Relaxed structures: amorphous SiO2/HfO2 with an oxide layer of 75% Ca and 25% Ge

Each slab has the added oxide between SiO2 below and HfO2 above. Learned potentials melted, quenched and relaxed it. DFT then relaxed only its middle, for up to 12 steps.

A slab (Ca6Ge2Hf24O106Si24), relaxed in r2SCAN:
162
Lattice="10.5 0 0 0 10.5 0 0 0 29" pbc="T T F"
O 6.974 1.133 5.34
O 4.211 0.313 5.521
O 9.504 0.503 5.53
O 8.792 3.213 5.53
O 1.548 0.157 5.565
Si 8.408 1.641 5.929
O 10.424 8.464 6.058
Si 5.689 0.572 6.191
Si 2.854 0.858 6.237
O 9.564 5.928 6.178
Si 0.152 10.073 6.224
O 3.076 2.492 6.312
Si 8.686 4.574 6.476
O 7.142 5.053 6.457
O 6.045 9.573 6.685
Si 9.586 7.378 6.955
O 4.683 4.481 7.074
O 8.088 7.968 7.055
O 5.433 1.809 7.228
Si 4.251 2.934 7.373
Si 5.97 5.375 7.521
O 8.391 1.663 7.564
O 5.741 6.997 7.6
Si 6.633 8.383 7.598
O 2.651 0.529 7.847
O 0.504 2.255 7.902
O 0.215 10.229 7.859
O 9.149 4.119 7.969
Si 9.465 2.589 8.366
Si 1.196 0.878 8.481
O 10.138 7.206 8.489
O 3.826 2.789 8.913
O 6.43 4.784 8.957
O 6.766 9.087 9.04
Ca 4.704 0.882 9.663
O 9.135 2.275 9.902
O 4.222 5.88 9.918
Si 0.128 7.043 10.04
O 1.14 0.762 10.051
O 1.704 6.614 10.135
Si 5.794 5.632 10.236
O 6.552 7.015 10.559
Si 6.563 8.654 10.599
O 9.697 5.887 10.738
O 10.49 8.4 10.92
Si 2.999 6.104 10.957
O 5.275 9.418 11.084
O 6.685 2.27 11.153
Si 8.354 2.308 11.295
O 3.394 0.567 11.399
O 7.849 9.244 11.367
Si 1.848 0.777 11.498
O 5.902 4.751 11.593
O 2.619 4.726 11.72
O 8.796 3.688 12.017
O 1.571 2.293 12.109
O 3.596 7.144 12.069
O 8.838 1.094 12.233
Si 5.816 3.26 12.163
Si 9.335 5.235 12.171
O 4.278 2.798 12.349
Si 0.259 8.832 12.483
O 1.159 10.192 12.467
Si 2.744 3.364 12.562
Si 8.166 10.12 12.707
O 8.154 6.076 12.906
Ca 4.832 10.35 13.023
O 0.091 5.042 13.136
O 0.946 7.605 13.245
O 9.43 9.284 13.31
O 6.5 3.108 13.589
O 6.94 10.393 13.649
Ge 4.144 7.259 13.72
O 5.904 7.426 13.835
Ca 0.037 2.951 14.025
O 2.369 3.514 14.115
Ge 7.274 6.463 14.338
O 3.669 8.83 14.354
O 3.325 5.977 14.59
Hf 1.237 6.14 14.571
Si 6.729 3.51 15.145
O 6.402 5.161 15.186
O 8.339 3.303 15.341
O 8.535 7.07 15.431
O 0.376 4.657 15.669
Ca 3.522 3.972 15.917
O 5.54 2.816 15.999
O 1.428 7.502 15.964
O 1.602 0.183 16.168
Hf 2.732 8.962 16.177
Hf 9.333 4.187 16.903
Si 8.896 7.435 17.007
O 3.977 0.078 17.181
O 4.096 7.814 17.178
O 10.319 2.543 17.443
O 9.745 8.744 17.437
O 9.845 6.187 17.534
O 7.5 4.684 17.629
O 3.419 2.602 17.739
Ca 5.75 6.001 17.712
O 7.444 7.554 17.727
Ca 8.746 0.547 17.822
Hf 5.399 1.349 17.835
O 7.246 2.144 17.82
Hf 2.205 0.787 17.909
O 6.441 10.165 18.321
O 3.464 5.599 18.446
O 2.17 9.22 18.467
O 0.341 0.461 18.851
Hf 3.442 7.544 18.988
O 9.286 4.246 19.242
Hf 7.246 3.465 19.293
Hf 0.118 2.579 19.438
Hf 3.518 3.75 19.42
O 1.403 4.341 19.374
O 5.475 4.415 19.381
Hf 0.019 5.802 19.44
Hf 7.106 8.683 19.378
Hf 0.073 9.038 19.357
O 5.214 1.94 19.733
O 8.757 9.723 19.705
O 1.496 7.207 19.822
O 5.347 7.486 19.764
O 2.059 1.955 19.862
O 8.762 1.952 19.946
O 9.064 7.177 19.915
O 0.08 3.26 21.51
O 3.572 3.26 21.507
O 7.083 3.258 21.51
O 0.078 8.509 21.503
O 3.576 8.508 21.502
O 7.084 8.508 21.504
O 0.076 0.732 21.705
O 3.574 0.731 21.702
O 7.08 0.731 21.7
O 0.075 5.979 21.703
O 3.578 5.98 21.703
O 7.076 5.979 21.699
Hf 1.826 1.847 21.994
Hf 5.327 1.845 21.986
Hf 8.828 1.849 21.992
Hf 1.826 7.094 21.985
Hf 5.328 7.095 21.987
Hf 8.827 7.096 21.985
Hf 0.076 4.509 23.096
Hf 3.575 4.508 23.094
Hf 7.077 4.511 23.093
Hf 0.076 9.756 23.09
Hf 3.575 9.756 23.089
Hf 7.079 9.76 23.089
O 1.825 0.402 23.52
O 5.327 0.404 23.512
O 8.826 0.406 23.519
O 1.828 3.213 23.47
O 5.324 3.214 23.458
O 8.831 3.214 23.469
O 1.825 5.656 23.517
O 5.328 5.656 23.52
O 8.823 5.657 23.517
O 1.829 8.46 23.459
O 5.328 8.463 23.458
O 8.83 8.463 23.46

A slab (Ca6Ge2Hf24O106Si24), relaxed in r2SCAN:
162
Lattice="10.5 0 0 0 10.5 0 0 0 29" pbc="T T F"
O 3.003 5.303 5.351
O 2.218 7.992 5.384
O 0.328 6.162 5.584
O 0.389 10.054 5.621
O 3.007 0.001 5.913
O 3.948 2.685 5.904
Si 1.937 6.441 5.889
O 8.006 0.011 6.042
O 5.602 4.932 6.131
O 9.13 8.247 6.11
Si 1.809 9.397 6.146
Si 4.059 4.326 6.197
O 8.254 5.712 6.348
Si 9.46 9.825 6.405
Si 9.542 6.713 6.462
Si 3.913 1.186 6.623
O 5.473 0.71 6.779
Si 6.841 5.403 7.128
Si 6.946 0.243 7.285
O 2.064 6.485 7.514
O 3.537 4.511 7.677
O 1.465 8.93 7.709
O 9.767 10.467 7.895
O 6.519 6.773 7.951
O 10.076 6.903 7.988
O 3.166 1.264 8.069
O 7.665 1.368 8.236
O 7.048 4.171 8.183
O 6.835 9.361 8.155
Si 1.074 7.456 8.349
Si 9.141 1.09 8.911
Si 6.793 7.977 9.01
O 5.25 2.22 9.117
O 10.055 2.446 9.147
Si 3.26 4.737 9.249
Si 6.113 3.553 9.44
Si 4.067 1.181 9.474
O 2.03 3.684 9.562
O 8.315 7.95 9.556
O 4.798 4.586 9.841
O 0.454 8.206 9.795
O 4.751 10.247 9.778
O 2.735 6.162 9.922
O 9.184 0.031 10.198
Si 0.595 3.199 10.178
Si 9.491 8.854 10.216
O 5.823 7.873 10.265
O 6.948 3.483 10.771
O 3.283 1.521 10.87
O 10.457 4.5 10.913
Si 5.007 9.15 10.967
O 3.586 8.403 11.126
O 0.802 2.056 11.316
Si 3.046 6.892 11.39
Ca 6.176 5.294 11.813
O 9.15 8.637 11.794
Si 2.098 1.324 11.967
O 1.649 7.376 12.075
O 1.72 10.262 12.187
O 3.962 5.967 12.313
O 5.73 9.599 12.288
Si 10.045 4.719 12.484
O 8.725 3.979 12.9
O 9.877 6.298 12.875
Si 1.745 8.787 12.895
Ca 8.329 1.898 13.106
Si 9.484 7.856 13.134
O 2.367 2.128 13.38
O 0.797 4.259 13.466
O 0.292 8.698 13.716
O 6.137 4.915 13.908
O 2.97 8.719 13.918
O 10.403 1.861 14.327
Si 1.15 2.863 14.276
O 8.423 7.804 14.324
Ca 6.241 8.882 14.304
Ca 3.662 5.14 14.471
O 7.971 0.116 14.796
O 6.817 2.481 14.95
Si 6.618 4.138 15.216
O 1.952 6.439 15.325
Ca 10.25 10.384 15.3
Ca 9.809 6.091 15.381
Ge 2.688 7.995 15.564
O 1.732 3.436 15.706
O 4.53 7.991 15.793
Ge 6.88 0.955 15.872
O 8.024 4.607 15.935
O 5.437 10.498 16.002
O 5.19 4.247 16.056
O 1.57 9.316 16.059
O 7.494 0.69 17.529
Hf 4.754 9.105 17.471
Hf 1.354 4.135 17.633
O 10.246 5.486 17.554
O 2.888 7.883 17.588
O 10.24 0.184 17.729
O 10.101 2.983 17.672
O 10.093 8.163 17.696
O 6.766 3.078 17.842
O 3.21 5.074 17.816
O 6.763 8.543 17.753
O 3.224 10.447 17.877
Hf 8.463 4.192 18.04
O 6.742 5.652 17.97
Hf 5.147 4.346 18.055
Hf 1.402 9.328 18.1
Hf 8.534 9.389 18.224
O 1.755 2.577 18.866
O 4.746 2.672 19.136
Hf 10.266 1.611 19.195
Hf 3.099 6.635 19.236
O 4.783 7.938 19.218
Hf 3.314 1.286 19.341
Hf 6.756 1.611 19.276
Hf 10.207 6.743 19.265
Hf 6.608 7.04 19.334
O 8.515 2.684 19.561
O 1.374 5.341 19.632
O 1.419 7.901 19.578
O 8.459 7.945 19.631
O 5.153 0.218 19.69
O 8.631 5.379 19.713
O 1.428 0.198 19.757
O 8.479 0.173 19.769
O 4.934 5.499 19.779
O 3.232 1.327 21.406
O 6.729 1.328 21.402
O 10.23 1.329 21.403
O 3.232 6.575 21.39
O 6.736 6.578 21.389
O 10.239 6.575 21.387
O 3.236 4.045 21.589
O 6.734 4.049 21.581
O 10.234 4.048 21.587
O 3.234 9.3 21.594
O 6.733 9.302 21.597
O 10.235 9.302 21.591
Hf 1.486 5.163 21.869
Hf 4.984 5.164 21.868
Hf 8.485 5.166 21.867
Hf 1.484 10.416 21.885
Hf 4.983 10.417 21.89
Hf 8.485 10.417 21.886
Hf 3.235 2.58 22.988
Hf 6.733 2.584 22.983
Hf 10.232 2.582 22.985
Hf 3.234 7.824 22.977
Hf 6.735 7.826 22.979
Hf 10.236 7.824 22.975
O 1.484 6.527 23.345
O 4.987 6.532 23.341
O 8.487 6.533 23.341
O 1.48 1.282 23.36
O 4.985 1.285 23.363
O 8.482 1.287 23.359
O 1.484 3.725 23.403
O 4.985 3.73 23.403
O 8.481 3.731 23.401
O 1.484 8.969 23.407
O 4.981 8.973 23.412
O 8.487 8.973 23.407

A slab (Ca6Ge2Hf24O106Si24), relaxed in r2SCAN:
162
Lattice="10.5 0 0 0 10.5 0 0 0 28" pbc="T T F"
O 7.656 1.917 5.237
O 2.867 2.865 5.202
O 5.545 3.432 5.168
O 0.218 3.483 5.163
O 0.972 0.906 5.3
O 0.403 8.743 5.357
O 8.999 10.304 5.356
O 10.279 6.094 5.474
O 8.203 4.44 5.573
Si 1.363 2.436 5.69
Si 7.058 3.302 5.785
Si 9.795 4.607 5.924
O 2.228 7.192 5.886
Si 0.024 10.211 5.878
Si 4.264 2.882 6.048
Si 7.805 0.562 6.102
Si 0.621 7.326 6.097
O 6.435 10.212 6.098
O 4.045 9.175 6.347
O 4.459 1.349 6.576
Si 3.308 7.849 6.895
Si 5.028 10.358 6.88
O 4.31 6.599 7.185
O 1.403 2.57 7.312
O 4.238 3.925 7.305
O 6.815 3.069 7.356
O 10.083 4.404 7.535
O 0.079 10.281 7.516
O 8.265 0.832 7.647
O 2.075 5.135 7.717
O 0.199 7.421 7.682
Si 3.682 5.298 7.939
Si 1.043 3.939 8.112
O 2.537 8.238 8.284
O 5.268 10.115 8.459
Si 9.358 0.05 8.568
Si 7.029 3.348 8.95
Si 1.104 7.826 8.998
O 6.848 4.939 9.078
O 8.501 9.334 9.089
O 3.959 5.394 9.523
O 9.918 1.12 9.6
O 7.353 7.232 9.635
O 8.385 2.91 9.699
O 1.108 3.601 9.69
O 0.505 9.158 9.873
Si 5.043 9.43 9.922
O 5.882 2.785 10.008
O 1.137 6.683 10.078
O 4.445 7.936 10.116
Si 7.816 8.581 10.29
Si 7.155 5.814 10.391
Si 4.325 6.425 10.689
O 3.97 10.358 10.657
Si 9.034 1.829 10.833
O 6.487 9.431 10.786
Si 1.22 2.942 11.154
O 2.214 1.662 11.255
O 5.796 6.099 11.307
Si 10.304 9.428 11.314
O 8.294 5.386 11.353
Ca 10.353 5.779 11.545
O 8.967 8.398 11.466
Si 6.168 2.662 11.617
O 9.517 0.296 11.722
O 7.559 1.733 11.735
O 10.176 2.739 11.676
Si 3.548 0.893 11.778
O 3.435 6.092 11.998
O 4.774 1.875 12.111
O 1.733 4.111 12.147
O 0.903 9.16 12.479
O 6.161 3.804 12.745
Si 2.478 5.285 13.027
O 3.333 0.031 13.207
Ca 7.883 10.273 13.196
O 1.247 6.268 13.445
O 1.098 1.404 13.706
Ca 5.499 5.982 13.734
Ge 1.56 10.231 13.684
O 4.117 7.771 14.007
O 9.854 4.515 14.167
O 3.316 4.631 14.239
O 6.082 0.654 14.25
Ca 5.177 2.628 14.38
O 9.447 7.471 14.538
Hf 5.014 9.392 14.455
O 8.861 1.229 14.609
Hf 10.294 2.603 14.565
O 6.81 8.482 14.581
Ge 10.456 6.07 14.754
O 1.556 9.641 15.274
Ca 2.658 7.768 15.98
O 1.22 2.841 16.058
O 1.205 5.913 16.054
O 6.711 5.93 16.051
Hf 7.989 7.718 16.057
O 4.168 9.65 16.2
O 3.952 2.717 16.297
O 6.685 2.78 16.272
Ca 2.578 0.877 16.442
O 9.231 2.826 16.431
O 3.963 5.957 16.428
Hf 7.996 1.065 16.494
O 9.216 5.955 16.462
O 8.789 9.622 16.461
Hf 2.703 4.369 16.569
Hf 7.811 4.412 16.866
O 6.38 8.051 17.477
O 6.327 0.675 17.593
O 1.033 8.015 17.705
O 0.911 0.772 17.849
Hf 5.277 6.249 17.842
Hf 5.193 2.594 17.886
Hf 0.103 2.671 17.946
Hf 0.088 6.21 17.948
Hf 10.283 9.553 17.906
Hf 5.111 9.581 17.98
O 1.22 4.416 18.103
O 6.37 4.442 18.215
O 8.98 1.027 18.312
O 3.849 4.251 18.341
O 3.923 0.898 18.388
O 9.143 4.361 18.435
O 9.088 7.786 18.353
O 3.97 7.857 18.399
O 5.027 2.624 20.019
O 10.278 2.625 20.021
O 5.03 6.126 20.022
O 10.28 6.125 20.022
O 5.03 9.624 20.022
O 10.279 9.624 20.021
O 2.501 2.622 20.216
O 7.751 2.622 20.215
O 2.5 6.121 20.216
O 7.752 6.121 20.217
O 2.501 9.62 20.217
O 7.751 9.621 20.217
Hf 3.614 0.872 20.504
Hf 8.865 0.872 20.504
Hf 3.615 4.371 20.505
Hf 8.866 4.371 20.505
Hf 3.616 7.871 20.506
Hf 8.865 7.872 20.505
Hf 1.029 2.62 21.605
Hf 6.278 2.62 21.605
Hf 1.029 6.12 21.607
Hf 6.28 6.12 21.606
Hf 1.03 9.618 21.606
Hf 6.279 9.619 21.605
O 2.174 0.87 22.027
O 4.982 0.875 21.978
O 7.425 0.869 22.027
O 10.233 0.874 21.978
O 2.175 4.37 22.03
O 4.984 4.374 21.977
O 7.425 4.37 22.029
O 10.233 4.374 21.979
O 2.174 7.868 22.029
O 4.982 7.874 21.98
O 7.424 7.869 22.029
O 10.232 7.875 21.981

A slab (Ca6Ge2Hf24O106Si24), relaxed in r2SCAN:
162
Lattice="10.5 0 0 0 10.5 0 0 0 29" pbc="T T F"
O 1.528 5.65 5.381
O 10.086 7.745 5.48
O 4.692 8.739 5.522
O 2.846 0.21 5.63
O 2.357 2.89 5.582
O 7.409 8.107 5.569
O 0.362 1.265 5.656
O 3.949 4.829 6.006
O 2.122 8.178 6.001
O 8.904 10.155 6.05
Si 1.901 1.433 6.144
Si 2.369 4.428 6.136
Si 0.961 7.053 6.062
Si 8.849 8.543 6.202
Si 3.306 9.261 6.228
O 8.444 2.309 6.282
O 6.804 4.389 6.295
Si 5.981 8.136 6.332
Si 9.491 1.085 6.502
Si 5.364 5.053 6.776
O 5.612 6.641 6.816
Si 8.04 3.655 7.105
O 9.398 4.539 7.357
O 1.598 4.3 7.591
O 0.579 6.617 7.58
O 6.166 9.104 7.64
O 1.927 1.31 7.777
O 8.875 8.168 7.776
O 3.611 9.394 7.828
O 9.86 1.13 8.089
Si 0.256 5.11 8.095
O 5.057 4.369 8.207
O 7.438 3.297 8.582
Si 4.966 9.235 8.719
Si 0.757 1.27 8.894
Si 8.382 8.19 9.32
Si 6.129 3.802 9.394
O 4.694 7.934 9.634
O 0.09 5.159 9.68
O 7.146 7.196 9.746
O 5.45 10.424 9.708
O 1.099 2.541 9.845
O 7.976 9.684 9.803
O 0.736 0.053 9.97
O 5.169 2.7 10.078
O 9.657 7.652 10.165
O 6.787 4.537 10.692
Si 5.823 7.451 10.726
Si 6.707 10.141 10.722
Si 10.13 6.243 10.787
O 3.332 1.264 11.213
Si 1.954 2.225 11.19
Si 4.296 2.579 11.4
O 2.881 3.572 11.414
Si 0.395 0.057 11.58
O 6.255 8.816 11.603
O 6.934 0.875 11.699
O 8.571 2.887 11.728
O 8.966 5.595 11.671
O 5.185 6.434 11.72
O 0.925 6.594 11.703
O 9.347 0.207 11.949
Si 7.882 4.364 11.932
O 1.188 9.242 12.072
O 1.001 1.457 12.216
Ca 3.189 5.687 12.222
Si 8.318 1.419 12.451
O 4.985 2.938 12.779
Si 0.986 7.804 12.862
Ca 3.677 9.413 13.411
O 7.503 4.693 13.452
O 2.462 7.475 13.478
O 10.164 7.914 13.735
Ca 8.048 6.95 13.938
O 8.303 1.555 14.007
O 3.981 4.922 14.246
Si 4.33 3.324 14.274
O 3.046 2.411 14.571
O 2.039 10.124 14.643
O 1.318 5.29 14.68
O 4.696 0.118 14.962
O 5.557 2.928 15.246
Ca 7.977 3.243 15.296
Hf 3.056 6.418 15.395
O 4.426 7.914 15.383
Ca 0.322 9.281 15.64
O 7.288 8.351 15.721
Hf 2.844 0.877 15.877
O 9.108 6.455 15.858
Ge 0.278 5.822 15.96
Hf 5.523 9.4 16.217
O 1.334 7.249 16.28
O 1.049 0.701 16.944
O 10.375 4.341 16.884
O 6.236 0.92 16.996
Ge 5.476 2.546 17.019
O 6.681 3.957 17.113
O 3.458 5.715 17.209
Hf 8.316 7.652 17.349
O 3.711 9.894 17.332
O 3.77 2.318 17.353
O 9.841 9.069 17.753
O 8.674 1.771 17.953
O 6.894 9.246 18.078
O 6.881 6.521 18.319
O 10.14 6.494 18.415
Hf 10.398 0.93 18.556
Hf 10.4 4.458 18.842
Hf 7.124 0.855 18.867
O 0.774 2.621 19.048
O 5.943 2.555 19.02
Hf 6.703 4.548 18.966
Hf 3.275 6.182 19.062
O 4.563 7.744 19.163
O 2.002 7.778 19.218
Hf 3.315 9.393 19.158
Ca 3.068 2.78 19.442
Hf 10.444 8.163 19.463
O 8.562 4.57 19.716
O 1.724 4.976 19.707
O 4.874 5.009 19.749
O 8.477 7.905 19.741
Hf 6.505 8.135 19.681
O 1.45 10.236 19.696
O 8.73 0.032 19.813
O 5.185 10.15 19.811
O 3.313 1.263 21.384
O 6.815 1.266 21.383
O 10.312 1.264 21.382
O 3.314 6.513 21.379
O 6.813 6.515 21.381
O 10.315 6.513 21.381
O 3.316 3.986 21.578
O 6.816 3.988 21.577
O 10.318 3.987 21.578
O 3.316 9.236 21.579
O 6.816 9.238 21.578
O 10.32 9.238 21.579
Hf 1.567 5.101 21.866
Hf 5.066 5.102 21.865
Hf 8.567 5.102 21.864
Hf 1.569 10.352 21.869
Hf 5.066 10.352 21.868
Hf 8.568 10.351 21.866
Hf 3.316 2.516 22.968
Hf 6.817 2.516 22.966
Hf 10.317 2.515 22.967
Hf 3.316 7.764 22.966
Hf 6.815 7.766 22.965
Hf 10.317 7.765 22.966
O 1.564 1.224 23.338
O 5.066 1.223 23.338
O 8.567 1.22 23.339
O 1.568 6.473 23.335
O 5.064 6.472 23.336
O 8.565 6.47 23.336
O 1.567 3.664 23.395
O 5.067 3.664 23.393
O 8.566 3.661 23.389
O 1.567 8.914 23.398
O 5.066 8.913 23.394
O 8.567 8.91 23.389

A slab (Ca6Ge2Hf24O106Si24), relaxed in r2SCAN:
162
Lattice="10.5 0 0 0 10.5 0 0 0 29" pbc="T T F"
O 2.196 9.582 5.337
O 3.457 1.497 5.476
O 4.907 9.695 5.495
O 2.229 6.995 5.622
O 3.56 4.339 5.719
O 10.252 8.343 5.852
Si 3.481 10.419 5.907
Si 1.383 8.343 6.056
O 7.583 8.795 6.107
Si 3.714 2.834 6.406
Si 2.72 5.62 6.386
O 10.402 2.577 6.617
Si 6.082 9.27 6.572
O 9.355 0.16 6.692
O 1.267 4.969 6.707
Si 9.071 9.065 6.763
O 5.261 2.635 6.926
O 6.335 0.138 7.387
Si 0.986 3.529 7.381
O 5.471 8.047 7.436
Si 9.438 1.567 7.473
O 2.467 2.821 7.503
O 3.37 10.364 7.548
O 7.912 2.169 7.626
O 3.667 6.087 7.632
Si 6.341 1.71 7.742
O 1.453 8.596 7.662
Si 4.519 7.212 8.445
O 9.073 8.654 8.352
Si 2.511 9.425 8.566
O 0.241 3.894 8.754
O 10.253 1.353 8.867
O 9.43 6.233 9.092
O 5.799 1.969 9.239
O 3.45 8.221 9.156
Si 9.341 7.744 9.706
Si 10.296 4.988 9.802
O 5.297 6.882 9.844
O 1.782 10.278 9.765
Si 0.716 1.026 10.093
O 1.657 2.278 10.39
O 3.883 3.58 10.483
O 0.123 8.139 10.516
Si 5.295 2.733 10.57
O 9.156 4.172 10.584
O 1.287 4.959 10.641
O 8.078 7.56 10.783
Si 2.287 3.649 10.975
O 6.517 3.701 11.024
Si 5.006 7.65 11.313
O 10.261 0.713 11.373
O 5.412 9.294 11.361
O 5.173 1.472 11.6
Si 7.991 3.931 11.651
O 7.636 0.258 11.799
Ca 1.744 8.531 11.848
O 3.601 7.36 11.99
Si 6.011 0.139 12.052
Si 7.665 6.893 12.2
Si 8.967 1.054 12.329
O 8.555 2.623 12.442
O 6.064 6.989 12.364
O 7.994 5.315 12.502
O 2.286 3.474 12.558
O 8.281 7.71 13.453
O 5.834 0.276 13.69
O 9.449 0.607 13.813
O 0.277 8.101 13.938
O 2.671 9.176 13.938
Si 2.587 3.26 14.124
O 6.319 3.363 14.143
O 3.687 2.066 14.327
Ge 5.46 1.943 14.448
Ca 3.882 6.969 14.507
Si 9.418 7.366 14.582
O 1.187 2.637 14.813
O 2.851 4.705 14.759
O 9.582 5.797 14.869
Si 1.386 8.892 14.867
Ge 10.482 1.335 15.106
Ca 7.873 4.278 15.443
O 0.925 10.367 15.453
Ca 7.181 9.631 15.601
O 5.369 8.223 15.819
Ca 3.881 10.156 15.825
O 9.244 2.251 15.922
Ca 0.922 5.053 15.915
O 1.953 7.787 15.917
O 8.991 8.186 15.892
O 5.648 1.255 16.034
O 7.306 6.356 17.526
O 7.311 3.618 17.593
O 3.777 6.385 17.609
O 3.658 1.066 17.691
O 0.474 3.704 17.72
O 0.295 6.36 17.651
O 7.405 1.114 17.823
O 0.383 1.178 17.768
O 3.804 3.548 17.787
Hf 5.525 7.603 17.849
O 3.716 8.934 17.765
O 7.283 8.92 17.75
O 0.31 8.849 17.884
Hf 5.551 2.226 17.998
Hf 9.047 7.612 17.981
Hf 9.085 2.246 18.082
Hf 2.042 7.603 18.056
Hf 2.08 2.31 18.246
Hf 3.846 4.998 19.214
Hf 7.282 4.984 19.172
Hf 0.29 5.013 19.286
Hf 0.323 10.229 19.308
Hf 3.785 10.206 19.318
Hf 7.319 10.21 19.31
O 5.572 6.102 19.376
O 9.023 6.106 19.424
O 5.52 0.853 19.454
O 2.062 6.091 19.464
O 9.11 0.836 19.569
O 2.063 0.873 19.658
O 5.623 3.562 19.66
O 9.074 3.578 19.656
O 2.086 8.824 19.743
O 5.53 8.813 19.654
O 9.001 8.809 19.7
O 2.062 3.589 19.779
O 0.311 4.717 21.403
O 3.81 4.716 21.405
O 7.313 4.718 21.404
O 0.311 9.966 21.385
O 3.808 9.964 21.385
O 7.31 9.965 21.387
O 0.313 2.194 21.594
O 3.815 2.192 21.594
O 7.314 2.194 21.595
O 0.311 7.439 21.586
O 3.812 7.44 21.588
O 7.312 7.439 21.587
Hf 2.064 3.308 21.89
Hf 5.563 3.308 21.89
Hf 9.063 3.31 21.89
Hf 2.062 8.557 21.87
Hf 5.563 8.556 21.87
Hf 9.063 8.555 21.87
Hf 0.313 0.719 22.973
Hf 3.813 0.718 22.973
Hf 7.314 0.719 22.974
Hf 0.312 5.975 22.983
Hf 3.812 5.976 22.984
Hf 7.312 5.976 22.984
O 2.063 9.931 23.338
O 5.561 9.93 23.337
O 9.065 9.929 23.338
O 2.064 1.869 23.409
O 5.565 1.869 23.412
O 9.063 1.868 23.412
O 2.06 4.684 23.358
O 5.562 4.684 23.358
O 9.061 4.684 23.359
O 2.061 7.125 23.403
O 5.562 7.126 23.405
O 9.062 7.125 23.405

A slab (Ca6Ge2Hf24O106Si24), relaxed in r2SCAN:
162
Lattice="10.5 0 0 0 10.5 0 0 0 29" pbc="T T F"
O 2.8 1.732 5.353
O 3.78 4.45 5.447
O 2.109 9.531 5.586
O 5.702 6.305 5.702
O 2.849 6.98 5.778
Si 3.501 2.99 6.136
Si 4.111 5.93 6.097
O 8.087 7.658 6.172
Si 2.239 0.499 6.284
Si 1.842 8.138 6.428
O 0.204 7.961 6.484
O 4.866 2.257 6.626
O 8.111 5.045 6.574
Si 7.133 6.383 6.574
O 0.777 1.049 6.711
O 9.102 10.183 6.689
Si 9.228 8.556 6.941
O 8.94 2.442 6.999
Si 9.775 1.052 7.298
O 2.535 3.349 7.4
O 3.264 0.193 7.565
Si 8.142 3.76 7.599
O 4.159 5.885 7.721
O 6.579 3.515 7.877
O 2.259 8.384 7.996
Si 5.511 2.351 8.1
O 6.653 6.576 8.116
O 4.837 8.443 8.13
O 8.918 8.432 8.532
Si 3.508 9.333 8.459
Si 5.133 6.892 8.565
O 6.283 1.079 8.746
O 9.939 0.973 8.918
Si 2.794 3.078 8.97
O 8.663 4.085 9.11
O 4.367 2.756 9.169
O 1.81 1.942 9.599
O 2.744 4.42 10.006
Si 8.32 8.711 9.99
O 3.65 9.774 9.975
Si 0.559 0.973 10.06
O 4.823 6.514 10.168
O 6.899 7.956 10.247
O 7.956 10.245 10.234
Si 6.855 0.899 10.284
O 0.896 9.933 10.419
Ca 7.456 4.628 10.788
O 7.675 2.156 10.924
Si 3.933 5.019 11.011
O 9.385 8.235 11.08
O 5.606 0.512 11.239
O 5.199 4.145 11.338
Si 5.866 7.393 11.34
O 10.4 1.569 11.417
Si 4.328 10.046 11.426
O 1.358 7.485 11.504
Si 0.392 8.759 11.495
Si 9.057 2.393 11.854
O 9.348 3.946 11.852
O 4.88 8.532 11.921
Ca 0.835 5.129 12.102
O 3.331 5.732 12.308
O 6.503 6.36 12.306
O 3.228 10.375 12.499
O 0.329 9.381 12.986
Ca 2.766 8.056 13.101
O 8.671 1.74 13.302
Ca 1.52 0.818 13.601
O 1.414 3.293 13.599
O 9.932 6.101 13.615
Ca 5.363 4.916 13.654
O 7.639 4.327 14.048
Si 8.986 5.183 14.521
Ca 9.502 8.21 14.513
O 7.394 8.852 14.474
O 6.086 2.439 14.581
Ge 7.886 2.589 14.609
O 9.729 3.785 15.05
O 2.117 9.339 15.04
Si 0.882 3.486 15.093
O 5.254 6.743 15.209
Ge 6.197 8.238 15.471
O 8.439 6.195 15.661
O 4.744 9.246 15.746
O 1.061 1.979 15.812
O 4.641 4.284 15.8
Si 5.159 2.755 15.885
O 1.392 4.797 15.91
O 4.079 1.584 16.129
O 8.316 1.724 16.054
Si 3.195 8.951 16.132
O 2.943 7.461 16.802
Hf 4.719 6.027 17.065
O 6.832 7.855 17.126
O 5.993 2.597 17.305
O 10.16 7.374 17.398
O 10.014 10.057 17.402
Hf 1.221 0.829 17.453
O 2.975 9.924 17.489
Hf 1.164 5.892 17.601
O 9.868 4.864 17.677
O 6.495 5.229 17.664
Hf 8.304 6.261 17.686
Hf 8.409 0.882 17.83
O 3.091 5.115 17.835
O 6.503 10.478 17.814
Hf 4.665 0.989 18.008
O 10.337 1.902 18.344
O 2.626 1.909 18.382
O 4.773 7.579 18.736
Hf 10.103 8.709 19.008
Hf 6.514 8.809 19.002
O 8.035 2.419 19.075
Hf 6.423 3.702 19.072
Hf 9.781 3.594 19.188
Hf 3.153 3.651 19.21
O 1.414 7.397 19.181
O 8.254 7.629 19.196
Hf 3.023 8.581 19.163
O 4.84 2.352 19.454
O 1.21 4.535 19.471
O 1.267 10.01 19.484
O 8.382 10.089 19.537
O 8.187 4.9 19.587
O 4.667 10.018 19.576
O 4.79 4.853 19.657
O 3.005 3.649 21.23
O 6.505 3.647 21.232
O 10.005 3.65 21.233
O 3.006 8.897 21.231
O 6.504 8.898 21.231
O 10.004 8.899 21.23
O 3.005 0.924 21.426
O 6.506 0.925 21.428
O 10.005 0.926 21.427
O 3.005 6.175 21.428
O 6.506 6.175 21.428
O 10.006 6.177 21.424
Hf 1.254 5.063 21.715
Hf 4.755 5.063 21.715
Hf 8.256 5.062 21.715
Hf 1.254 10.313 21.712
Hf 4.755 10.312 21.715
Hf 8.254 10.314 21.715
Hf 3.005 2.398 22.814
Hf 6.505 2.4 22.816
Hf 10.005 2.398 22.816
Hf 3.006 7.649 22.815
Hf 6.507 7.647 22.815
Hf 10.006 7.648 22.813
O 1.254 1.252 23.238
O 4.755 1.252 23.239
O 8.256 1.254 23.24
O 1.258 3.693 23.188
O 4.751 3.693 23.188
O 8.252 3.695 23.19
O 1.254 6.502 23.24
O 4.756 6.502 23.24
O 8.258 6.502 23.24
O 1.253 8.943 23.186
O 4.755 8.943 23.188
O 8.254 8.943 23.188
